Relaxed surfaces of GeZn3Li2P4 (P-42m)

Miller indices refer to the conventional cell with roughly a = 5.6 Å, c = 5.6 Å. A slab's termination, or an adsorbate's site, needn't be the most stable one. Unless it was free, the lattice is the bulk crystal's, which may come from another functional.

A (110) slab (3 Ge, 6 Li, 12 P and 9 Zn atoms), relaxed in r2SCAN with the first 10 atoms held:
30
Lattice="5.5576 0 0 0 7.8998 0 0 0 23.956" pbc="T T F"
Zn 0 0 10.98
P 4.151 1.996 10.98
Ge 0 3.95 10.98
P 4.151 5.904 10.98
P 1.406 3.95 12.934
P 1.406 0 12.976
Li 0 1.975 12.955
Zn 2.779 1.975 12.955
Li 0 5.925 12.955
Zn 2.779 5.925 12.955
P 4.107 1.927 6.894
P 4.107 5.973 6.894
Zn 5.236 3.95 7.347
Ge 5.211 0 7.356
P 1.403 0 8.947
Li 0.008 1.978 9.004
Zn 2.794 1.975 8.951
P 1.409 3.95 9.027
Li 0.008 5.922 9.004
Zn 2.794 5.925 8.951
Ge 5.504 0 14.932
P 4.197 1.978 14.951
Zn 0.112 3.95 15.007
P 4.197 5.922 14.951
Zn 2.362 1.95 16.347
Zn 2.362 5.95 16.347
P 1.162 0 16.913
P 1.44 3.95 17.039
Li 5.371 2.142 17.271
Li 5.371 5.758 17.271

A (101) slab (3 Ge, 6 Li, 12 P and 9 Zn atoms), relaxed in r2SCAN with the first 10 atoms held:
30
Lattice="5.586 0 0 0 7.8798 0 0 0 23.9335" pbc="T T F"
P 4.205 1.931 11.015
Zn 0 3.9 10.992
P 4.205 5.868 10.97
Ge 0 7.84 10.992
Li 2.793 7.84 10.992
Zn 2.793 1.92 12.962
P 1.382 3.867 12.961
Li 0 5.86 12.962
Zn 2.793 5.86 12.962
P 1.382 7.852 12.964
Li 2.572 3.86 6.591
P 4.109 5.82 6.854
P 4.236 2.059 6.961
Zn 5.197 7.782 7.439
Ge 5.331 4.022 7.476
Zn 2.809 1.929 9.007
P 1.458 3.955 9.012
Zn 2.852 5.895 8.982
P 1.39 7.818 8.971
Li 0.047 1.951 9.055
P 4.247 1.865 14.897
Ge 5.547 3.85 14.936
Li 2.811 3.867 14.936
P 4.199 5.859 14.959
Zn 0.096 7.8 15.113
Zn 2.429 1.784 16.383
Zn 2.361 5.899 16.519
P 1.254 3.823 16.846
P 1.353 7.818 17.108
Li 5.414 1.79 17.391

A (111) slab (4 Ge, 8 Li, 16 P and 12 Zn atoms), relaxed in r2SCAN with the first 20 atoms held:
40
Lattice="7.8798 0 0 3.9198 6.8356 0 0 0 25.3286" pbc="T T F"
Li 9.82 3.406 10.25
Li 7.84 6.824 10.25
P 3.932 2.278 11.047
P 7.827 2.276 11.045
P 5.868 5.658 11.045
P 9.811 5.684 11.082
Zn 1.94 1.124 11.859
Zn 5.88 1.124 11.859
Zn 3.9 4.542 11.859
Ge 7.84 4.542 11.859
Li 7.84 2.259 13.469
Li 5.86 5.677 13.469
P 1.931 1.119 14.301
P 5.868 1.093 14.264
P 3.867 4.547 14.264
P 7.852 4.549 14.267
Zn 5.86 3.395 15.079
Zn 9.8 3.395 15.079
Zn 7.82 6.812 15.079
Ge 11.759 6.812 15.079
Li 5.95 1.1 6.6
Li 3.914 4.615 6.6
P 5.837 3.382 7.73
P 3.948 0.079 7.776
P 2.033 3.385 7.776
P 11.796 6.834 7.768
Zn 7.841 2.269 8.59
Zn 5.869 5.673 8.59
Ge 3.97 2.3 8.65
Zn 9.864 5.714 8.668
Li 5.719 1.199 16.675
Li 3.885 4.365 16.675
P 11.707 6.782 17.465
P 3.866 0.06 17.553
P 1.976 3.324 17.553
P 5.848 3.388 17.625
Zn 7.875 2.284 17.787
Zn 5.899 5.695 17.787
Zn 9.642 5.586 17.857
Ge 3.862 2.237 18.72

A (111) slab (4 Ge, 8 Li, 16 P and 12 Zn atoms), relaxed in r2SCAN with the first 20 atoms held:
40
Lattice="7.8798 0 0 3.9198 6.8356 0 0 0 25.3286" pbc="T T F"
Li 9.82 3.406 10.25
Li 7.84 6.824 10.25
P 3.932 2.278 11.047
P 7.827 2.276 11.045
P 5.868 5.658 11.045
P 9.811 5.684 11.082
Zn 1.94 1.124 11.859
Zn 5.88 1.124 11.859
Zn 3.9 4.542 11.859
Ge 7.84 4.542 11.859
Li 7.84 2.259 13.469
Li 5.86 5.677 13.469
P 1.931 1.119 14.301
P 5.868 1.093 14.264
P 3.867 4.547 14.264
P 7.852 4.549 14.267
Zn 5.86 3.395 15.079
Zn 9.8 3.395 15.079
Zn 7.82 6.812 15.079
Ge 11.759 6.812 15.079
Li 5.971 1.091 6.68
Li 3.916 4.637 6.68
P 5.84 3.383 7.748
P 3.939 0.068 7.791
P 2.018 3.383 7.791
P 11.795 6.833 7.892
Ge 3.96 2.294 8.643
Zn 7.842 2.283 8.571
Zn 5.881 5.667 8.571
Zn 9.822 5.69 8.635
Li 5.721 1.199 16.67
Li 3.886 4.366 16.67
P 11.709 6.783 17.467
P 3.868 0.061 17.554
P 1.977 3.325 17.554
P 5.846 3.387 17.624
Zn 7.875 2.283 17.787
Zn 5.898 5.696 17.787
Zn 9.648 5.589 17.861
Ge 3.862 2.237 18.708

A (212) slab (6 Ge, 12 Li, 24 P and 18 Zn atoms), relaxed in r2SCAN with the first 23 atoms held:
60
Lattice="7.8798 0 0 3.9198 11.8464 0 0 0 25.2067" pbc="T T F"
Li 3.96 1.324 10.746
Zn 5.92 7.247 10.746
Zn 9.86 7.247 10.746
P 1.989 2.647 11.236
P 5.931 2.662 11.194
Ge 3.96 3.958 11.674
Zn 7.9 3.958 11.674
Li 9.86 9.881 11.674
P 3.972 11.184 12.133
P 7.867 11.183 12.135
Zn 2 0.669 12.603
Zn 5.94 0.669 12.603
Li 3.96 6.592 12.603
P 5.931 7.93 13.052
P 9.868 7.915 13.094
Li 5.94 3.303 13.532
Ge 3.96 9.226 13.532
Zn 7.9 9.226 13.532
P 3.947 4.605 13.993
P 7.932 4.606 13.99
Li 0.04 0.013 14.461
Zn 2 5.937 14.461
Zn 5.94 5.937 14.461
Li 7.904 2.268 6.704
P 5.982 3.835 7.321
P 1.844 3.921 7.46
Li 5.826 11.056 7.64
Zn 4.015 4.651 8.229
Ge 7.769 4.768 8.306
P 3.941 0.534 8.402
P 7.9 0.584 8.48
Li 7.92 7.889 8.474
Zn 5.949 1.828 8.863
Zn 1.956 1.855 8.935
P 5.972 9.168 9.29
P 9.806 9.204 9.315
Zn 3.965 10.451 9.738
Ge 7.857 10.481 9.834
Li 1.966 4.621 9.854
P 3.977 5.892 10.263
P 7.851 5.938 10.31
P 2.05 1.389 14.955
P 5.938 1.36 14.983
Ge 7.95 2.631 15.427
Li 6.062 8.452 15.397
Zn 3.979 2.738 15.61
P 7.928 9.837 15.939
P 3.99 9.855 15.869
Zn 6.021 11.108 15.867
Zn 9.834 11.066 15.885
Li 7.906 5.299 16.322
P 9.811 6.654 16.819
Zn 3.931 7.694 16.806
P 5.958 6.584 16.922
Ge 7.924 7.969 17.492
Li 2.078 1.747 17.685
P 7.958 3.214 17.658
Zn 5.871 4.312 17.706
Zn 2.131 4.497 17.669
P 3.956 3.181 17.925

A (221) slab (6 Ge, 12 Li, 24 P and 18 Zn atoms), relaxed in r2SCAN with the first 24 atoms held:
60
Lattice="7.8998 0 0 3.9499 11.7962 0 0 0 25.2257" pbc="T T F"
Ge 3.95 3.914 10.752
Zn 7.9 3.914 10.752
Li 5.925 9.812 10.752
Li 9.875 9.812 10.752
P 3.95 11.13 11.243
P 7.9 11.145 11.203
Zn 1.975 0.634 11.682
Zn 5.925 0.634 11.682
P 5.904 7.826 12.142
P 9.896 7.826 12.142
Li 1.975 3.253 12.613
Li 5.925 3.253 12.613
Ge 3.95 9.151 12.613
Zn 7.9 9.151 12.613
P 3.95 4.585 13.064
P 7.9 4.571 13.104
Zn 1.975 5.871 13.543
Zn 5.925 5.871 13.543
P 1.954 1.266 14.003
P 5.946 1.266 14.003
Zn 3.95 2.592 14.474
Ge 7.9 2.592 14.474
Li 5.925 8.49 14.474
Li 9.875 8.49 14.474
Li 5.802 10.873 6.689
Li 9.998 10.873 6.689
P 3.95 0.346 7.449
P 7.9 0.591 7.439
Zn 2 1.28 8.37
Zn 5.9 1.28 8.37
P 5.937 9.069 8.4
P 9.863 9.069 8.4
Li 1.841 4.616 8.552
Li 6.058 4.616 8.552
Ge 7.9 10.288 8.883
Zn 3.95 10.429 8.876
P 3.95 5.737 9.309
P 7.9 5.904 9.502
Zn 5.901 7.115 9.77
Zn 9.898 7.115 9.77
P 1.995 2.62 10.276
P 5.904 2.62 10.276
P 3.95 9.825 14.979
P 7.9 9.782 14.985
Zn 5.955 11.077 15.428
Zn 9.845 11.077 15.428
P 5.979 6.562 15.931
P 9.821 6.562 15.931
Zn 3.95 7.666 16.014
Li 2 1.817 16.338
Li 5.899 1.817 16.338
Ge 7.9 7.913 16.58
P 7.9 3.18 16.822
Zn 1.963 4.463 16.766
Zn 5.937 4.463 16.766
P 3.95 3.22 16.992
Zn 7.9 0.98 17.818
Ge 3.95 1.005 17.897
P 5.982 11.6 17.856
P 9.818 11.6 17.856

A (110) slab (6 Ge, 12 Li, 24 P and 18 Zn atoms), relaxed in r2SCAN:
60
Lattice="7.8998 0 0 0 11.1152 0 0 0 25.9521" pbc="T T F"
Li 1.843 0.188 6.707
Li 6.057 0.188 6.707
P 0 9.645 6.939
P 3.95 9.878 7.046
Zn 1.993 8.702 7.56
Zn 5.907 8.702 7.56
P 1.992 1.381 8.899
P 5.908 1.381 8.899
Zn 0 11.051 8.914
Ge 3.95 0.079 8.975
P 2.004 6.842 8.978
P 5.896 6.842 8.978
Ge 3.95 5.683 9.3
Zn 0 5.711 9.378
Li 1.97 11.051 10.847
Li 5.93 11.051 10.847
Zn 1.943 2.678 10.853
Zn 5.957 2.678 10.853
P 3.95 4.079 10.937
P 0 9.623 10.976
P 3.95 9.614 10.977
P 0 4.087 11.073
Li 1.991 5.471 11.127
Li 5.909 5.471 11.127
Zn 1.979 8.281 11.094
Zn 5.921 8.281 11.094
P 1.95 1.333 12.905
P 5.95 1.333 12.905
Ge 0 11.029 12.894
Zn 3.95 11.069 12.866
P 1.95 6.891 13.047
P 5.95 6.891 13.047
Ge 0 5.471 13.058
Zn 3.95 5.511 13.086
Li 1.991 11.029 14.825
Li 5.909 11.029 14.825
Zn 1.979 2.723 14.858
Zn 5.921 2.723 14.858
P 0 9.645 14.879
P 0 4.066 14.976
P 3.95 4.057 14.975
P 3.95 9.637 15.015
Li 1.97 5.493 15.105
Li 5.93 5.493 15.105
Zn 1.943 8.236 15.1
Zn 5.957 8.236 15.1
Zn 0 0.154 16.574
Ge 3.95 0.126 16.652
P 2.004 1.285 16.974
P 5.896 1.285 16.974
Zn 0 5.493 17.038
Ge 3.95 5.636 16.977
P 1.992 6.939 17.053
P 5.908 6.939 17.053
Zn 1.993 3.144 18.392
Zn 5.907 3.144 18.392
P 3.95 4.321 18.906
P 0 4.087 19.014
Li 1.843 5.746 19.245
Li 6.057 5.746 19.245

A (101) slab (6 Ge, 12 Li, 24 P and 18 Zn atoms), relaxed in r2SCAN:
60
Lattice="7.8798 0 0 0 11.172 0 0 0 25.8823" pbc="T T F"
Li 2.03 0.224 6.607
P 3.852 9.757 6.809
P 7.876 9.908 7.086
Zn 1.979 8.704 7.43
Zn 5.816 8.885 7.362
Li 7.823 2.815 8.51
Zn 3.905 11.145 8.757
P 1.909 1.379 8.877
P 5.919 1.355 8.897
P 1.908 6.885 8.924
P 5.923 6.857 8.916
Ge 0.007 0.035 9.035
Li 7.821 8.426 9.002
Ge 0.015 5.699 9.389
Zn 3.861 5.821 9.461
Zn 1.963 2.642 10.843
Li 5.843 11.122 10.845
Zn 5.848 2.661 10.872
P 3.859 9.727 10.886
P 3.879 4.109 11.013
P 7.873 4.064 10.965
Zn 1.914 8.336 11.011
Zn 5.853 8.345 11.05
P 7.845 9.691 11.032
Li 5.884 5.443 11.079
P 1.916 1.299 12.886
P 5.828 1.295 12.948
P 1.931 6.881 12.935
Li 3.879 8.311 12.899
Ge 3.878 11.065 12.867
Zn 7.796 11.132 12.891
Li 3.88 2.725 12.983
Ge 3.881 5.479 13.015
Zn 7.843 5.546 12.991
P 5.844 6.885 12.997
Zn 1.906 2.759 14.833
Li 1.875 11.029 14.803
Zn 5.845 2.75 14.871
P 7.794 4.105 14.851
P 3.881 9.695 14.869
P 7.766 9.65 14.917
P 3.901 4.141 14.996
Li 1.916 5.536 15.038
Zn 1.911 8.247 15.01
Zn 5.797 8.228 15.04
Zn 3.899 0.235 16.421
Ge 7.745 0.113 16.493
Ge 7.752 5.621 16.847
Li 7.818 2.84 16.88
P 1.836 1.271 16.966
P 5.852 1.299 16.958
P 1.84 6.941 16.986
P 5.85 6.965 17.006
Zn 3.854 5.558 17.126
Li 7.816 8.401 17.373
Zn 5.78 3.118 18.453
Zn 1.943 3.299 18.52
P 7.764 4.322 18.796
P 3.908 4.171 19.073
Li 5.729 5.81 19.275
